Relaxed structures from a DFT study of interstitial H near the interface of monoclinic HfO2(001) on amorphous SiO2

They can include metastable forms and reference structures, such as a clean host or a free molecule. Learned potentials proposed many of the starting structures, and made any amorphous part.

A periodic cell (HHf50O178Si39, charge -1), relaxed in r2SCAN:
268
Lattice="11.4649 0 0 0.1224 11.5557 0 0 0 26.6217" pbc="T T T"
O 0.546 4.063 0.049
O 10.553 1.804 0.061
O 2.898 8.631 0.104
O 7.952 8.822 0.112
O 3.516 11.314 0.123
O 1.186 6.717 0.198
O 7.476 0.324 0.359
O 6.206 4.165 0.372
O 2.777 2.282 0.5
O 9.643 5.265 0.539
O 0.6 9.293 0.504
Hf 5.741 11.413 0.668
O 5.448 7.035 0.77
Hf 3.548 6.763 0.991
Hf 10.018 8.98 0.969
Hf 0.799 2.218 1.229
Hf 9.122 0.735 1.272
Hf 7.807 4.418 1.339
Hf 4.788 3.161 1.447
Hf 0.143 5.567 1.584
Hf 2.436 10.079 1.574
Hf 6.826 7.977 1.702
O 1.228 0.304 1.781
O 8.378 2.603 1.814
O 3.66 4.879 1.777
O 5.906 9.756 1.923
O 10.643 7.333 2.001
O 5.447 1.363 2.345
O 10.163 10.674 2.354
O 0.92 3.762 2.54
O 7.741 6.138 2.488
O 3.316 8.337 2.587
O 10.826 1.724 2.729
O 8.639 8.658 2.713
O 1.701 6.261 2.809
O 6.359 3.887 2.905
O 3.83 10.908 2.856
O 7.987 0.362 2.959
O 3.526 2.828 3.225
O 10.333 5.098 3.219
O 1.233 9.713 3.257
O 5.912 7.564 3.522
Hf 0.33 11.55 3.644
Hf 2.623 4.602 3.706
Hf 9.499 6.95 3.724
Hf 7.258 2.063 3.781
Hf 4.875 9.34 3.79
Hf 3.935 1.04 4.047
Hf 8.692 10.313 4.044
Hf 1.775 7.933 4.143
Hf 10.858 3.333 4.159
Hf 6.332 5.614 4.193
O 1.91 0.753 4.436
O 8.86 3.068 4.495
O 4.323 5.365 4.485
O 6.74 10.008 4.506
O 11.239 7.548 4.565
O 5.742 1.358 5.025
O 10.501 10.542 5.017
O 1.297 3.629 5.1
O 8.218 5.905 5.121
O 3.653 8.252 5.17
O 11.109 1.447 5.33
O 8.955 8.317 5.343
O 8.066 0.54 5.39
O 2.064 6.074 5.415
O 4.475 10.707 5.394
O 6.604 3.787 5.467
O 3.534 2.065 5.92
O 10.498 4.404 5.949
O 1.363 8.992 5.918
O 5.953 6.55 6.065
Hf 1.532 1.73 6.3
Hf 10.826 8.646 6.339
Hf 6.452 10.992 6.283
Hf 8.474 4.068 6.371
Hf 3.925 6.356 6.384
H 8.558 10.354 6.615
Hf 9.718 0.397 6.654
Hf 5.278 2.747 6.706
Hf 3.135 9.673 6.749
Hf 0.757 5.077 6.787
Hf 7.684 7.345 6.779
O 2.151 11.453 7.048
O 4.336 4.532 7.15
O 6.618 9.072 7.072
O 9.005 2.306 7.202
O 11.31 6.878 7.238
O 6.234 1.074 7.648
O 10.888 10.299 7.638
O 1.629 3.369 7.718
O 8.569 5.665 7.786
O 3.991 7.955 7.773
O 0.087 1.304 7.942
O 6.996 3.654 8.039
O 9.335 8.195 8.027
O 4.788 10.537 7.958
O 2.431 5.928 8.05
O 8.807 0.15 8.531
O 2.009 9.311 8.507
O 4.266 2.43 8.551
O 11.131 4.718 8.628
O 6.659 7.042 8.701
Hf 7.893 1.931 8.927
Hf 5.648 8.815 8.934
Hf 1.06 11.127 8.85
Hf 3.299 4.209 8.977
Hf 10.215 6.53 9.067
Hf 4.693 0.597 9.281
Hf 9.365 9.868 9.296
Hf 0.137 2.894 9.361
Hf 2.478 7.57 9.446
Hf 7.082 5.222 9.45
O 2.696 0.248 9.678
O 7.38 9.572 9.682
O 9.625 2.447 9.913
O 5.073 4.898 9.871
O 0.516 7.117 9.919
O 11.236 10.129 10.19
O 6.575 0.855 10.259
O 2.001 3.169 10.306
O 8.946 5.403 10.435
O 4.405 7.734 10.401
O 0.444 0.993 10.536
O 5.13 10.231 10.524
O 7.318 3.311 10.571
O 2.805 5.595 10.643
O 9.673 7.926 10.723
O 4.304 1.618 11.088
O 2.092 8.863 11.11
O 8.952 10.968 11.11
O 11.239 3.884 11.271
Hf 2.3 1.202 11.519
O 6.689 6.12 11.54
Hf 9.203 3.636 11.612
Hf 4.686 5.926 11.631
Hf 7.051 10.463 11.581
Hf 0.099 8.271 11.695
Hf 6.116 2.194 11.806
Hf 10.729 11.543 11.809
Hf 3.837 9.473 11.902
Hf 1.541 4.586 12.029
Hf 8.41 7.029 12.348
O 7.516 8.756 12.339
O 3.026 11.154 12.382
O 4.989 3.846 12.506
O 1.446 6.896 12.566
O 10.982 9.852 12.709
O 9.628 1.653 12.811
O 7.199 0.661 12.885
O 2.518 2.882 12.851
O 3.986 7.732 13.021
O 0.678 0.663 13.133
O 7.592 3.069 13.077
O 9.345 4.939 13.119
O 5.461 10.492 13.088
O 10.476 7.08 13.164
O 3.271 5.404 13.278
Si 3.975 3.08 13.546
O 4.758 1.577 13.631
Si 2.693 6.894 13.588
Si 8.237 1.698 13.655
O 0.479 4.797 13.671
Si 10.588 5.6 13.938
Si 5.02 0.021 14.242
O 8.074 6.951 14.347
O 1.577 9.821 14.259
Si 0.82 11.294 14.446
O 3.855 3.506 15.059
O 2.267 7.399 15.075
O 3.929 10.974 15.09
O 10.782 11.048 15.062
O 8.191 1.658 15.283
O 6.121 0.226 15.4
O 10.41 5.415 15.544
Si 1.567 8.792 15.526
O 8.915 9.16 15.55
O 1.532 0.42 15.686
Si 8.211 7.69 15.749
O 11.476 8.636 15.917
Si 10.325 9.793 15.991
Si 6.875 1.37 16.235
Si 2.886 11.105 16.297
O 5.979 2.724 16.43
O 6.746 7.855 16.396
Si 4.588 3.573 16.48
O 2.383 9.597 16.692
O 4.775 5.151 16.766
O 9.026 6.943 16.974
Si 10.248 5.893 17.072
O 3.518 2.967 17.521
O 10.237 10.327 17.5
O 3.414 0.309 17.558
O 0.146 6.607 17.58
O 4.556 7.708 17.646
O 7.195 0.776 17.708
Si 6.069 8.314 17.77
Si 4.194 6.143 17.912
O 6.304 9.9 17.865
O 2.614 5.977 18.096
O 10.008 4.718 18.213
Si 3.074 1.676 18.367
O 1.498 1.682 18.691
Si 7.025 11.073 18.716
Si 1.21 6.38 18.764
Si 10.063 10.574 19.071
O 6.646 7.689 19.168
O 4.963 5.66 19.25
O 8.463 10.668 19.37
O 10.728 0.369 19.465
O 1.379 7.73 19.618
O 3.976 1.72 19.69
Si 10.711 4.394 19.672
O 0.656 5.195 19.715
Si 0.378 1.467 19.846
O 10.761 9.369 19.911
O 5.946 11.373 19.88
O 11.019 2.842 19.956
Si 6.137 6.428 20.044
O 7.381 5.448 20.302
O 1.818 10.151 20.443
Si 0.751 8.921 20.486
Si 4.82 0.784 20.692
O 9.797 4.863 20.923
O 1.178 1.02 21.208
O 5.838 1.716 21.515
Si 8.326 5.015 21.543
O 5.471 6.823 21.477
Si 2.191 11.252 21.591
O 3.798 11.554 21.566
O 5.213 4.195 21.972
O 0.592 8.461 22.035
O 7.746 3.595 22.134
Si 6.243 3.007 22.376
Si 5.035 5.7 22.564
O 8.297 6.194 22.673
O 1.708 10.607 23.019
O 3.55 5.853 23.114
Si 0.761 9.31 23.404
O 6.015 5.805 23.843
O 6.071 2.489 23.906
O 10.769 9.758 23.915
Si 7.403 6.587 23.989
O 7.117 8.146 24.25
O 10.172 0.656 24.299
O 11.336 2.927 24.391
O 1.711 4.715 24.36
O 8.283 10.378 24.475
O 3.568 1.411 24.597
Si 3.226 5.191 24.573
O 1.362 8.397 24.592
O 10.687 5.426 24.754
Si 9.814 10.728 24.769
Si 4.82 2.441 24.914
O 4.143 3.894 24.911
Si 0.35 4.323 25.062
Si 11.163 1.549 25.174
O 8.151 5.997 25.295
Si 7.277 9.389 25.299
O 1.176 0.963 25.631
O 3.471 6.221 25.731
O 5.933 10.147 25.715
Si 9.684 6.166 25.782
Si 2.796 1.062 25.99
O 10.151 7.676 25.996
Si 1.405 8.203 26.197
O 5.231 1.86 26.385
O 9.993 10.723 26.383

A periodic cell (HHf50O178Si39, charge -1), relaxed in r2SCAN:
268
Lattice="11.4649 0 0 0.1224 11.5557 0 0 0 26.6217" pbc="T T T"
O 0.52 4.067 0.05
O 10.482 1.821 0.104
O 2.86 8.628 0.089
O 7.922 8.822 0.118
O 3.435 11.303 0.078
O 1.147 6.717 0.189
O 6.144 4.152 0.291
O 2.761 2.279 0.502
O 9.636 5.285 0.526
O 0.569 9.299 0.51
O 7.437 0.231 0.639
Hf 5.657 11.394 0.719
O 5.427 7.001 0.782
Hf 3.515 6.769 0.975
Hf 9.978 9.011 0.988
Hf 0.768 2.216 1.228
Hf 7.748 4.476 1.239
Hf 9.109 0.776 1.416
Hf 4.721 3.182 1.391
Hf 0.119 5.568 1.585
Hf 2.397 10.085 1.554
O 3.593 4.874 1.735
Hf 6.809 7.97 1.693
O 1.176 0.299 1.766
O 8.299 2.674 1.801
O 5.858 9.716 1.9
O 10.616 7.342 1.991
O 5.468 1.43 2.358
O 10.118 10.677 2.394
O 0.902 3.759 2.54
O 7.736 6.149 2.455
O 3.284 8.348 2.564
O 10.802 1.735 2.739
O 8.602 8.662 2.729
O 6.28 4.003 2.811
O 1.681 6.263 2.796
O 3.863 10.961 2.752
O 3.547 2.844 3.233
O 10.319 5.105 3.225
O 8.145 0.557 3.307
O 1.235 9.727 3.265
O 5.9 7.58 3.521
Hf 7.127 2.283 3.702
Hf 2.61 4.602 3.698
Hf 9.482 6.963 3.713
Hf 0.318 11.547 3.66
Hf 4.846 9.356 3.77
Hf 3.968 1.032 4.04
Hf 1.759 7.919 4.127
Hf 8.631 10.291 4.127
Hf 10.848 3.343 4.161
Hf 6.304 5.667 4.173
O 1.92 0.788 4.387
O 8.847 3.034 4.5
O 4.307 5.387 4.453
O 6.64 10.058 4.473
O 11.211 7.534 4.553
O 5.85 1.315 5.032
O 10.531 10.548 5.049
O 1.303 3.63 5.095
O 8.221 5.912 5.108
O 3.638 8.235 5.148
O 11.134 1.463 5.336
O 4.353 10.727 5.33
O 6.599 3.772 5.371
O 2.054 6.072 5.405
O 8.938 8.374 5.37
O 3.571 2.03 5.904
O 1.325 8.95 5.891
O 10.496 4.371 5.963
O 8.269 11.255 5.987
O 5.953 6.503 6.056
Hf 1.572 1.728 6.286
Hf 10.832 8.614 6.345
Hf 8.474 4.048 6.351
Hf 3.919 6.367 6.383
Hf 6.268 10.953 6.41
Hf 9.902 0.403 6.73
Hf 5.287 2.766 6.699
Hf 3.077 9.64 6.719
Hf 0.775 5.06 6.791
Hf 7.691 7.306 6.777
O 6.58 8.996 6.951
O 2.046 11.419 6.991
O 8.969 2.229 7.124
O 4.34 4.535 7.13
O 11.309 6.851 7.229
O 6.204 1.155 7.627
O 10.872 10.265 7.646
O 1.649 3.344 7.709
O 8.602 5.643 7.768
O 3.995 7.949 7.764
O 4.538 10.547 7.876
O 0.088 1.294 7.96
O 7.026 3.661 7.987
O 2.438 5.912 8.037
O 9.339 8.195 8.037
H 6.602 10.688 8.43
O 4.284 2.429 8.548
O 1.965 9.278 8.483
O 8.845 0.09 8.558
O 11.165 4.71 8.629
O 6.676 7.047 8.656
Hf 7.917 1.896 8.905
Hf 5.763 8.931 8.872
Hf 1.105 11.106 8.87
Hf 3.342 4.199 8.974
Hf 10.252 6.522 9.078
Hf 4.788 0.544 9.249
Hf 0.175 2.894 9.373
Hf 7.118 5.238 9.42
Hf 2.534 7.565 9.431
Hf 9.386 9.828 9.384
O 2.73 0.251 9.643
O 5.113 4.92 9.849
O 9.649 2.454 9.872
O 0.554 7.105 9.914
O 7.492 9.291 9.922
O 11.268 10.124 10.204
O 6.653 0.855 10.257
O 2.039 3.181 10.301
O 8.98 5.386 10.401
O 4.453 7.777 10.39
O 0.484 0.994 10.547
O 7.341 3.318 10.531
O 5.2 10.268 10.504
O 2.849 5.61 10.633
O 9.737 7.896 10.767
O 4.358 1.597 11.047
O 2.129 8.857 11.09
O 8.991 10.964 11.156
O 11.274 3.879 11.265
Hf 2.363 1.202 11.491
O 6.738 6.171 11.533
Hf 9.228 3.644 11.583
Hf 4.734 5.958 11.604
Hf 0.148 8.255 11.707
Hf 7.112 10.413 11.65
Hf 6.156 2.187 11.779
Hf 10.783 11.543 11.834
Hf 3.881 9.466 11.859
Hf 1.581 4.594 12.023
O 3.046 11.139 12.342
Hf 8.448 7.045 12.409
O 5.034 3.854 12.471
O 1.491 6.888 12.568
O 7.653 8.806 12.566
O 11.047 9.843 12.713
O 9.665 1.651 12.806
O 2.566 2.89 12.827
O 7.226 0.662 12.894
O 7.636 3.073 13.042
O 4.024 7.747 13.01
O 9.396 4.94 13.096
O 5.473 10.488 13.091
O 0.716 0.661 13.16
O 10.52 7.084 13.217
O 3.328 5.41 13.265
Si 4.023 3.102 13.52
O 4.799 1.591 13.599
Si 8.271 1.704 13.642
Si 2.744 6.896 13.586
O 0.523 4.791 13.669
Si 10.627 5.584 13.95
Si 5.043 0.041 14.229
O 1.617 9.819 14.276
O 8.103 6.864 14.399
Si 0.839 11.282 14.464
O 3.898 3.511 15.038
O 2.317 7.395 15.075
O 10.792 11.017 15.054
O 3.93 11.052 15.079
O 8.212 1.679 15.272
O 6.145 0.233 15.39
Si 1.623 8.789 15.539
O 10.439 5.369 15.555
O 8.966 9.096 15.561
O 1.515 0.398 15.735
Si 8.245 7.639 15.781
O 11.538 8.637 15.961
Si 10.357 9.766 15.998
Si 6.898 1.379 16.223
Si 2.908 11.116 16.309
O 6.002 2.731 16.429
O 6.783 7.829 16.429
Si 4.608 3.575 16.47
O 2.463 9.587 16.691
O 4.782 5.153 16.767
O 9.056 6.894 17.007
Si 10.279 5.847 17.086
O 3.532 2.965 17.502
O 10.237 10.329 17.496
O 3.424 0.311 17.581
O 0.179 6.563 17.585
O 7.216 0.779 17.695
O 4.581 7.704 17.662
Si 6.093 8.31 17.787
Si 4.218 6.138 17.924
O 6.329 9.899 17.861
O 2.641 5.972 18.138
O 10.035 4.685 18.239
Si 3.086 1.69 18.37
O 1.511 1.711 18.701
Si 7.04 11.082 18.706
Si 1.226 6.366 18.787
Si 10.072 10.584 19.065
O 6.657 7.704 19.2
O 5.002 5.649 19.251
O 8.475 10.687 19.373
O 10.749 0.374 19.454
O 1.371 7.724 19.634
O 3.987 1.742 19.696
Si 10.725 4.387 19.708
O 0.67 5.189 19.749
Si 0.395 1.47 19.855
O 10.765 9.378 19.905
O 5.95 11.384 19.861
O 11.03 2.837 20.006
Si 6.151 6.432 20.062
O 7.398 5.46 20.333
Si 0.746 8.924 20.491
O 1.829 10.141 20.452
Si 4.831 0.791 20.684
O 9.806 4.866 20.956
O 1.194 1.012 21.212
O 5.858 1.713 21.51
O 5.461 6.817 21.488
Si 8.335 5.02 21.575
Si 2.206 11.246 21.594
O 3.813 11.554 21.559
O 5.216 4.188 21.978
O 0.561 8.483 22.043
O 7.749 3.601 22.164
Si 6.247 3.002 22.382
Si 5.024 5.69 22.569
O 8.292 6.199 22.71
O 1.719 10.609 23.025
O 3.533 5.823 23.11
Si 0.743 9.332 23.409
O 6.05 2.472 23.907
O 5.996 5.806 23.857
O 10.765 9.81 23.934
Si 7.378 6.597 24.01
O 10.103 0.689 24.328
O 7.079 8.156 24.271
O 11.226 2.967 24.413
O 1.691 4.674 24.357
O 8.263 10.387 24.497
O 3.521 1.419 24.583
Si 3.202 5.17 24.57
O 1.324 8.399 24.59
O 10.688 5.483 24.753
Si 9.79 10.749 24.802
Si 4.795 2.42 24.908
O 4.124 3.88 24.926
Si 0.316 4.344 25.066
Si 11.077 1.593 25.206
O 8.127 6.013 25.325
Si 7.251 9.404 25.314
O 1.112 1.038 25.647
O 3.437 6.216 25.717
O 5.923 10.194 25.731
Si 9.676 6.207 25.782
Si 2.743 1.073 25.971
O 10.123 7.72 25.992
Si 1.36 8.205 26.193
O 5.206 1.819 26.373
O 9.961 10.749 26.415

A periodic cell (HHf50O178Si39, charge -1), relaxed in r2SCAN:
268
Lattice="11.4649 0 0 0.1224 11.5557 0 0 0 26.6217" pbc="T T T"
O 10.484 1.84 0.091
O 0.517 4.087 0.052
O 2.86 8.653 0.089
O 7.917 8.845 0.11
O 3.439 11.327 0.09
O 1.155 6.736 0.207
O 6.122 4.177 0.303
O 7.428 0.281 0.542
O 2.748 2.303 0.493
O 9.625 5.298 0.541
O 0.564 9.315 0.513
O 5.439 7.032 0.737
Hf 5.66 11.415 0.685
Hf 3.533 6.794 0.961
Hf 9.974 9.017 0.987
Hf 0.758 2.236 1.231
Hf 7.733 4.494 1.246
Hf 9.089 0.789 1.368
Hf 4.701 3.197 1.39
Hf 0.115 5.587 1.602
Hf 2.384 10.1 1.563
Hf 6.8 7.993 1.689
O 1.178 0.324 1.782
O 8.295 2.691 1.788
O 3.592 4.913 1.753
O 5.842 9.743 1.887
O 10.615 7.359 2.009
O 5.437 1.44 2.337
O 10.103 10.7 2.384
O 0.893 3.77 2.545
O 7.721 6.164 2.466
O 3.261 8.355 2.565
O 10.787 1.746 2.737
O 8.595 8.672 2.71
O 6.278 4.003 2.826
O 1.646 6.275 2.84
O 3.83 10.962 2.783
O 8.066 0.538 3.186
O 3.508 2.856 3.213
O 10.318 5.115 3.247
O 1.217 9.742 3.272
O 5.853 7.571 3.487
Hf 0.183 0.012 3.668
Hf 7.129 2.278 3.693
Hf 2.595 4.626 3.712
Hf 9.478 6.976 3.732
Hf 4.806 9.348 3.754
Hf 3.933 1.063 4.03
Hf 8.626 10.326 4.077
Hf 10.839 3.34 4.17
Hf 6.306 5.678 4.181
Hf 1.722 7.949 4.166
O 1.911 0.774 4.421
O 8.835 3.023 4.497
O 4.308 5.377 4.48
O 6.633 10.009 4.45
O 11.19 7.584 4.594
O 5.804 1.334 5.008
O 10.504 10.517 5.028
O 1.286 3.634 5.098
O 8.209 5.903 5.117
O 3.627 8.252 5.159
O 11.121 1.422 5.346
O 8.884 8.354 5.34
O 4.365 10.73 5.347
O 6.588 3.774 5.391
O 2.053 6.079 5.42
O 8.186 11.535 5.762
O 3.563 2.074 5.896
O 1.342 8.993 5.942
O 10.484 4.374 5.967
O 5.949 6.591 6.05
Hf 1.553 1.737 6.306
Hf 6.272 10.974 6.275
Hf 8.469 4.03 6.36
Hf 3.917 6.363 6.382
Hf 10.752 8.707 6.385
Hf 9.839 0.29 6.744
Hf 5.293 2.748 6.71
Hf 0.749 5.091 6.792
Hf 7.696 7.328 6.791
Hf 3.089 9.666 6.752
H 9.188 10.015 7.035
O 8.97 2.229 7.139
O 4.366 4.542 7.144
O 6.723 9.129 7.078
O 2.208 11.488 7.079
O 11.313 6.874 7.236
O 6.218 1.058 7.65
O 1.662 3.375 7.714
O 11.164 10.295 7.69
O 8.566 5.625 7.78
O 4.028 7.955 7.757
O 4.803 10.531 7.933
O 0.125 1.312 7.963
O 6.999 3.633 8.003
O 2.452 5.935 8.049
O 9.367 8.096 8.087
O 4.276 2.433 8.544
O 8.907 0.158 8.593
O 11.164 4.704 8.628
O 2.101 9.329 8.558
O 6.665 7.039 8.685
Hf 7.926 1.911 8.905
Hf 5.676 8.822 8.925
Hf 1.125 11.137 8.912
Hf 3.322 4.215 8.975
Hf 10.265 6.502 9.095
Hf 4.73 0.605 9.286
Hf 9.396 9.842 9.254
Hf 0.179 2.891 9.37
Hf 7.11 5.213 9.435
Hf 2.517 7.567 9.461
O 2.762 0.252 9.718
O 7.419 9.556 9.68
O 9.653 2.476 9.879
O 5.102 4.895 9.866
O 0.558 7.113 9.932
O 11.266 10.116 10.217
O 6.615 0.848 10.25
O 2.039 3.174 10.313
O 8.968 5.388 10.426
O 4.444 7.738 10.399
O 7.346 3.305 10.545
O 5.166 10.231 10.512
O 0.483 0.996 10.557
O 2.842 5.599 10.646
O 9.714 7.897 10.76
O 4.348 1.634 11.088
O 2.125 8.862 11.133
O 8.984 10.944 11.114
O 11.272 3.888 11.275
Hf 2.34 1.209 11.543
O 6.725 6.119 11.527
Hf 9.235 3.635 11.6
Hf 4.725 5.924 11.629
Hf 7.092 10.453 11.579
Hf 0.125 8.269 11.714
Hf 6.156 2.196 11.797
Hf 10.755 11.518 11.813
Hf 3.874 9.479 11.903
Hf 1.572 4.595 12.04
O 7.537 8.745 12.347
Hf 8.442 7.024 12.357
O 3.07 11.161 12.4
O 5.033 3.854 12.508
O 1.479 6.884 12.571
O 11.008 9.843 12.739
O 9.661 1.651 12.798
O 7.233 0.664 12.879
O 2.558 2.893 12.858
O 4.02 7.737 13.021
O 0.71 0.659 13.138
O 7.631 3.074 13.062
O 9.38 4.941 13.109
O 5.496 10.495 13.089
O 10.51 7.083 13.2
O 3.311 5.407 13.282
Si 4.018 3.092 13.547
O 4.794 1.585 13.629
Si 8.272 1.701 13.646
Si 2.73 6.897 13.591
O 0.508 4.791 13.682
Si 10.615 5.593 13.95
Si 5.052 0.029 14.24
O 1.61 9.823 14.269
O 8.093 6.94 14.356
Si 0.848 11.295 14.453
O 3.891 3.514 15.06
O 2.3 7.402 15.078
O 3.964 10.989 15.099
O 10.811 11.052 15.073
O 8.22 1.672 15.275
O 6.156 0.235 15.396
Si 1.602 8.795 15.535
O 8.949 9.151 15.541
O 10.423 5.39 15.555
O 1.559 0.421 15.694
Si 8.238 7.687 15.752
O 11.512 8.645 15.94
Si 10.351 9.793 15.994
Si 6.905 1.382 16.229
Si 2.917 11.111 16.303
O 6.009 2.737 16.431
O 6.777 7.857 16.41
Si 4.615 3.581 16.484
O 2.424 9.598 16.697
O 4.79 5.159 16.776
O 9.056 6.944 16.979
Si 10.268 5.884 17.08
O 3.543 2.972 17.52
O 10.234 10.331 17.501
O 3.428 0.316 17.571
O 0.173 6.591 17.58
O 7.217 0.788 17.704
O 4.58 7.713 17.654
Si 6.093 8.322 17.777
Si 4.215 6.15 17.925
O 6.325 9.909 17.865
O 2.636 5.987 18.128
O 10.017 4.727 18.237
Si 3.085 1.688 18.369
O 1.507 1.707 18.69
Si 7.037 11.088 18.714
Si 1.223 6.384 18.78
Si 10.069 10.591 19.069
O 6.663 7.706 19.184
O 4.992 5.666 19.258
O 8.472 10.691 19.379
O 10.743 0.384 19.454
O 1.373 7.739 19.631
O 3.975 1.735 19.701
Si 10.718 4.406 19.697
O 0.663 5.206 19.738
Si 0.39 1.481 19.846
O 10.764 9.387 19.911
O 5.948 11.387 19.871
O 11.028 2.853 19.977
Si 6.152 6.445 20.058
O 7.397 5.471 20.331
Si 0.747 8.934 20.493
O 1.826 10.155 20.454
Si 4.826 0.794 20.691
O 9.804 4.871 20.954
O 1.19 1.028 21.206
O 5.85 1.726 21.508
O 5.469 6.837 21.486
O 3.685 0.006 21.571
Si 8.332 5.027 21.573
Si 2.199 11.261 21.597
O 5.213 4.206 21.969
O 0.566 8.49 22.045
O 7.744 3.608 22.159
Si 6.239 3.017 22.376
Si 5.023 5.708 22.563
O 8.292 6.201 22.712
O 1.707 10.624 23.027
O 3.53 5.847 23.097
Si 0.739 9.341 23.411
O 6.037 2.491 23.901
O 5.991 5.818 23.855
O 10.757 9.815 23.93
Si 7.376 6.603 24.011
O 10.106 0.7 24.322
O 7.085 8.164 24.262
O 11.247 2.975 24.408
O 1.677 4.715 24.35
O 8.259 10.401 24.486
O 3.509 1.434 24.578
Si 3.192 5.197 24.557
O 1.318 8.411 24.596
O 10.67 5.483 24.759
Si 9.785 10.761 24.794
Si 4.779 2.442 24.898
O 4.106 3.9 24.909
Si 0.313 4.359 25.068
Si 11.085 1.601 25.198
O 8.117 6.021 25.331
Si 7.247 9.416 25.302
O 1.11 1.03 25.646
O 3.432 6.239 25.706
O 5.91 10.198 25.708
Si 9.665 6.21 25.792
Si 2.739 1.088 25.971
O 10.118 7.722 26.002
Si 1.361 8.22 26.2
O 5.188 1.847 26.364
O 9.957 10.76 26.409
